Relaxed crystal structures

Tl3Bi2Br9 (P-3m1), relaxed in PBE:
{"group": "P-3m1", "cell": {"a": 7.974, "c": 10.166}, "sites": [["Tl", "1a", 0, 0, 0], ["Tl", "2d", "1/3", "2/3", 0.4158], ["Bi", "2d", "1/3", "2/3", 0.8169], ["Br", "3e", 0.5, 0, 0], ["Br", "6i", 0.1683, 0.8317, 0.6598]]}

Rb3Bi2Br9 (P-3m1), relaxed in PBE:
{"group": "P-3m1", "cell": {"a": 8.094, "c": 10.034}, "sites": [["Rb", "1a", 0, 0, 0], ["Rb", "2d", "1/3", "2/3", 0.3519], ["Bi", "2d", "1/3", "2/3", 0.8127], ["Br", "3e", 0.5, 0, 0], ["Br", "6i", 0.1682, 0.8318, 0.6628]]}

CsTl4Br5 (R-3m), relaxed in PBE:
{"group": "R-3m", "cell": {"a": 5.708, "c": 38.444}, "sites": [["Cs", "3a", 0, 0, 0], ["Tl", "6c", 0, 0, 0.198], ["Tl", "6c", 0, 0, 0.4117], ["Br", "6c", 0, 0, 0.1067], ["Br", "6c", 0, 0, 0.2893], ["Br", "3b", 0, 0, 0.5]]}

CsTl4Br5 (P4/m), relaxed in PBE:
{"group": "P4/m", "cell": {"a": 9.257, "c": 4.129}, "sites": [["Cs", "1a", 0, 0, 0], ["Tl", "4j", 0.2011, 0.4197, 0], ["Br", "4k", 0.3138, 0.1048, 0.5], ["Br", "1d", 0.5, 0.5, 0.5]]}

Tl3BiBr6 (P21/c), relaxed in PBE:
{"group": "P2_1/n", "cell": {"a": 7.841, "b": 8.707, "c": 11.511, "beta": 92.84}, "sites": [["Bi", "2a", 0, 0, 0], ["Tl", "2d", 0, 0, 0.5], ["Tl", "4e", 0.5286, 0.9251, 0.231], ["Br", "4e", 0.1341, 0.0673, 0.2335], ["Br", "4e", 0.6929, 0.1704, 0.0435], ["Br", "4e", 0.1634, 0.277, 0.9181]]}

CsTl4Br5 (C2/m), relaxed in PBE:
{"group": "C2/m", "cell": {"a": 16.155, "b": 4.872, "c": 11.969, "beta": 119.5}, "sites": [["Cs", "2a", 0, 0, 0], ["Tl", "4i", 0.1992, 0, 0.7933], ["Tl", "4i", 0.4004, 0, 0.5962], ["Br", "4i", 0.2045, 0, 0.3146], ["Br", "4i", 0.39, 0, 0.1077], ["Br", "2c", 0, 0, 0.5]]}

Cs4Au3Br (Im-3m), relaxed in PBE:
{"group": "Im-3m", "cell": {"a": 8.764}, "sites": [["Cs", "8c", 0.25, 0.25, 0.25], ["Au", "6b", 0, 0.5, 0.5], ["Br", "2a", 0, 0, 0]]}
